Relaxed structures: I4/mmm Tb2O2Te(101) on Pmc21 AlInN2(010) [wurtzite (10-10)]

3 cells of Tb2O2Te(101) on 4 of AlInN2(010), with [1-1-1] along [100]; the film is strained by −3.4% and −4.6% in the plane and +2.1% along its normal. The learned potential PET-MAD placed the film on the substrate, for up to three pairs of terminations. DFT then relaxed up to 6 Å on each side of the interface, with the rest of the substrate held and the rest of the film rigid, and the same atoms of each slab alone.

The interface (32 Al, 32 In, 64 N, 36 O, 36 Tb and 18 Te atoms), relaxed in r2SCAN+rVV10:
218
Lattice="-6.5761 0 0 -3.288 -10.7364 0 0 0 57.6" pbc="T T F"
N -6.576 -7.602 6.65
N -3.288 -7.602 6.65
N -6.577 -2.234 6.65
N -3.289 -2.234 6.65
In -6.578 -5.567 6.809
In -3.29 -5.567 6.809
In -6.578 -0.199 6.809
In -3.29 -0.199 6.809
Al -8.22 -8.075 7.433
Al -4.932 -8.075 7.433
Al -4.932 -2.707 7.433
Al -1.644 -2.707 7.433
N -8.222 -9.954 7.672
N -4.934 -9.954 7.672
N -4.934 -4.585 7.672
N -1.646 -4.585 7.672
N -8.221 -7.261 9.198
N -4.933 -7.261 9.198
N -4.933 -1.893 9.198
N -1.645 -1.893 9.198
Al -8.22 -5.391 9.413
Al -4.932 -5.391 9.413
Al -4.932 -0.023 9.413
Al -1.644 -0.023 9.413
N -6.577 -10.227 10.228
N -3.289 -10.227 10.228
N -6.577 -4.859 10.228
N -3.289 -4.859 10.228
In -6.577 -8.043 10.293
In -3.289 -8.043 10.293
In -6.577 -2.675 10.293
In -3.289 -2.675 10.293
In -6.576 -5.372 12.323
In -3.288 -5.372 12.323
In -6.576 -0.004 12.323
In -3.288 -0.004 12.323
N -6.576 -7.554 12.403
N -3.288 -7.554 12.403
N -6.576 -2.185 12.403
N -3.288 -2.185 12.403
Al -8.22 -8.063 13.266
Al -4.932 -8.063 13.266
Al -4.932 -2.695 13.266
Al -1.644 -2.695 13.266
N -8.22 -9.94 13.419
N -4.932 -9.94 13.419
N -4.932 -4.572 13.419
N -1.644 -4.572 13.419
N -8.22 -7.256 14.963
N -4.932 -7.256 14.963
N -4.932 -1.888 14.963
N -1.644 -1.888 14.963
Al -8.22 -5.379 15.115
Al -4.932 -5.379 15.115
Al -4.932 -0.011 15.115
Al -1.644 -0.011 15.115
N -6.576 -10.238 15.979
N -3.288 -10.238 15.979
N -6.576 -4.87 15.979
N -3.288 -4.87 15.979
In -6.576 -8.056 16.058
In -3.288 -8.056 16.058
In -6.576 -2.688 16.058
In -3.288 -2.688 16.058
In -6.576 -5.372 18.085
In -3.288 -5.372 18.085
In -6.576 -0.004 18.085
In -3.288 -0.004 18.085
N -6.576 -7.554 18.165
N -3.288 -7.554 18.165
N -6.576 -2.185 18.165
N -3.288 -2.185 18.165
Al -8.22 -8.063 19.029
Al -4.932 -8.063 19.029
Al -4.932 -2.695 19.029
Al -1.644 -2.695 19.029
N -8.22 -9.94 19.181
N -4.932 -9.94 19.181
N -4.932 -4.572 19.181
N -1.644 -4.572 19.181
N -8.22 -7.256 20.725
N -4.932 -7.256 20.725
N -4.932 -1.888 20.725
N -1.644 -1.888 20.725
Al -8.22 -5.379 20.877
Al -4.932 -5.379 20.877
Al -4.932 -0.011 20.877
Al -1.644 -0.011 20.877
N -6.576 -10.238 21.741
N -3.288 -10.238 21.741
N -6.576 -4.87 21.741
N -3.288 -4.87 21.741
In -6.576 -8.056 21.82
In -3.288 -8.056 21.82
In -6.576 -2.688 21.82
In -3.288 -2.688 21.82
In -3.283 -5.365 23.85
In -0.007 -0.007 23.84
N -6.58 -7.526 23.912
In -6.583 -5.342 23.867
N -6.56 -2.188 23.9
N -3.268 -2.182 23.937
In -3.241 -0.007 23.85
N -3.299 -7.55 23.952
Al -4.98 -8.053 24.767
Al -8.19 -8.032 24.763
Al -4.936 -2.731 24.771
Al -1.603 -2.723 24.774
N -8.207 -9.912 24.857
N -4.92 -4.598 24.927
N -4.899 -9.927 24.993
N -1.66 -4.591 24.955
N -8.213 -7.266 26.546
N -5.002 -7.275 26.531
N -4.976 -1.91 26.455
N -1.516 -1.898 26.456
Al -4.889 -0.046 26.501
Al -4.954 -5.346 26.7
Al -1.658 -5.338 26.743
Al -1.607 -0.06 26.731
In -3.331 -8.351 27.12
N -6.576 -4.9 27.448
In -3.225 -2.576 27.392
N -9.733 -10.362 27.525
N -6.6 -10.339 27.46
N -3.334 -4.767 27.551
In -6.561 -2.821 27.649
In -6.595 -8.188 27.674
O -3.333 -1.933 29.492
Tb -4.642 -0.082 29.472
O -7.415 -8.592 29.681
Tb -3.759 -4.089 29.831
Tb -2.525 -7.261 29.973
O -1.987 -5.27 30.124
Te -6.445 -2.559 30.554
Te -4.084 -9.765 31.029
Te -5.243 -6.257 31.193
O -4.123 -0.017 31.666
O -3.062 -3.59 31.88
O -8.43 -7.201 31.971
Tb -2.563 -1.51 31.982
Tb -6.841 -8.689 32.148
Tb -7.961 -5.024 32.191
Tb -3.384 -7.64 33.538
Tb -4.463 -4.048 33.532
Tb -5.565 -0.441 33.453
O -3.948 -1.89 33.748
O -8.291 -9.108 33.808
O -2.854 -5.506 33.834
Te -7.274 -2.877 34.563
Te -5.09 -10.084 34.779
Te -6.186 -6.482 34.862
O -2.898 -7.478 35.7
O -3.994 -3.899 35.7
O -5.091 -0.321 35.7
Tb -7.901 -8.938 36.038
Tb -2.421 -5.359 36.038
Tb -3.517 -1.781 36.038
Tb -4.391 -7.959 37.296
Tb -5.487 -4.38 37.296
Tb -6.583 -0.801 37.296
O -9.394 -9.42 37.631
O -3.914 -5.841 37.631
O -5.01 -2.262 37.631
Te -6.143 -10.399 38.572
Te -7.239 -6.82 38.572
Te -1.759 -3.241 38.572
O -3.987 -7.801 39.514
O -5.083 -4.222 39.514
O -6.179 -0.643 39.514
Tb -8.989 -9.261 39.851
Tb -3.509 -5.683 39.851
Tb -4.605 -2.104 39.851
Tb -5.479 -8.282 41.109
Tb -6.575 -4.703 41.109
Tb -1.095 -1.124 41.109
O -3.906 -9.743 41.445
O -5.002 -6.164 41.445
O -6.098 -2.585 41.445
Te -7.231 -10.722 42.385
Te -8.327 -7.143 42.385
Te -2.847 -3.564 42.385
O -5.075 -8.124 43.327
O -6.171 -4.545 43.327
O -0.691 -0.967 43.327
Tb -3.501 -9.584 43.664
Tb -4.597 -6.005 43.664
Tb -5.693 -2.427 43.664
Tb -6.568 -8.605 44.923
Tb -7.663 -5.026 44.923
Tb -2.183 -1.447 44.923
O -4.994 -10.066 45.258
O -6.09 -6.487 45.258
O -7.186 -2.908 45.258
Te -2.839 -7.466 46.199
Te -3.935 -3.887 46.199
Te -5.031 -0.308 46.199
O -6.165 -8.468 47.133
O -7.261 -4.889 47.133
O -1.781 -1.311 47.133
Tb -4.541 -9.93 47.425
Tb -5.637 -6.351 47.425
Tb -6.733 -2.772 47.425
Tb -7.635 -8.915 48.786
Tb -2.155 -5.337 48.786
Tb -3.251 -1.758 48.786
O -6.045 -10.388 49.021
O -7.141 -6.809 49.021
O -1.66 -3.23 49.021
Te -3.791 -7.77 49.977
Te -4.887 -4.191 49.977
Te -5.983 -0.612 49.977
Tb -5.423 -10.202 51.025
Tb -6.519 -6.623 51.025
Tb -1.039 -3.044 51.025
O -6.945 -8.709 51.051
O -8.041 -5.13 51.051
O -2.561 -1.552 51.051

The strained slab of I4/mmm Tb2O2Te(101) alone (36 O, 36 Tb and 18 Te atoms), relaxed in r2SCAN+rVV10:
90
Lattice="-6.5761 0 0 -3.288 -10.7364 0 0 0 34.56" pbc="T T F"
O -7.505 -8.835 6.676
Tb -2.475 -7.351 6.689
O -2.025 -5.256 6.676
Tb -3.572 -3.772 6.689
O -3.121 -1.677 6.676
Tb -4.667 -0.193 6.689
Te -4.086 -9.78 7.742
Te -5.182 -6.201 7.743
Te -6.278 -2.622 7.742
O -8.44 -7.167 8.694
O -2.96 -3.588 8.694
O -4.056 -0.009 8.694
Tb -6.825 -8.632 8.921
Tb -7.922 -5.053 8.921
Tb -2.442 -1.474 8.921
Tb -3.358 -7.622 10.312
Tb -4.454 -4.043 10.312
Tb -5.55 -0.464 10.312
O -8.296 -9.079 10.604
O -2.816 -5.5 10.604
O -3.912 -1.922 10.604
Te -5.065 -10.078 11.546
Te -6.161 -6.499 11.547
Te -7.257 -2.92 11.547
O -2.883 -7.482 12.498
O -3.979 -3.903 12.498
O -5.075 -0.325 12.498
Tb -7.885 -8.942 12.835
Tb -2.405 -5.363 12.835
Tb -3.501 -1.785 12.835
Tb -4.376 -7.963 14.094
Tb -5.472 -4.384 14.094
Tb -6.568 -0.805 14.094
O -9.379 -9.424 14.429
O -3.898 -5.845 14.429
O -4.995 -2.266 14.429
Te -6.127 -10.403 15.37
Te -7.223 -6.824 15.37
Te -1.743 -3.245 15.37
O -3.971 -7.805 16.312
O -5.067 -4.226 16.312
O -6.163 -0.647 16.312
Tb -8.973 -9.265 16.649
Tb -3.493 -5.686 16.649
Tb -4.589 -2.108 16.649
Tb -5.464 -8.286 17.907
Tb -6.56 -4.707 17.907
Tb -1.08 -1.128 17.907
O -3.891 -9.747 18.242
O -4.987 -6.168 18.242
O -6.083 -2.589 18.242
Te -7.215 -10.726 19.183
Te -8.311 -7.147 19.183
Te -2.831 -3.568 19.183
O -5.059 -8.128 20.125
O -6.155 -4.549 20.125
O -0.675 -0.971 20.125
Tb -3.485 -9.588 20.462
Tb -4.581 -6.01 20.462
Tb -5.677 -2.431 20.462
Tb -6.552 -8.609 21.721
Tb -7.648 -5.03 21.721
Tb -2.168 -1.451 21.721
O -4.979 -10.07 22.056
O -6.075 -6.491 22.056
O -7.171 -2.912 22.056
Te -2.823 -7.47 22.996
Te -3.919 -3.891 22.996
Te -5.015 -0.312 22.996
O -6.149 -8.472 23.931
O -7.245 -4.893 23.931
O -1.765 -1.315 23.931
Tb -4.525 -9.934 24.223
Tb -5.621 -6.355 24.223
Tb -6.717 -2.776 24.223
Tb -7.62 -8.919 25.583
Tb -2.14 -5.34 25.583
Tb -3.236 -1.762 25.583
O -6.029 -10.392 25.819
O -7.125 -6.813 25.819
O -1.645 -3.234 25.819
Te -3.775 -7.774 26.775
Te -4.871 -4.195 26.775
Te -5.967 -0.616 26.775
Tb -5.408 -10.206 27.822
O -6.93 -8.713 27.849
Tb -6.504 -6.627 27.822
O -8.026 -5.134 27.849
Tb -1.024 -3.048 27.822
O -2.546 -1.556 27.849
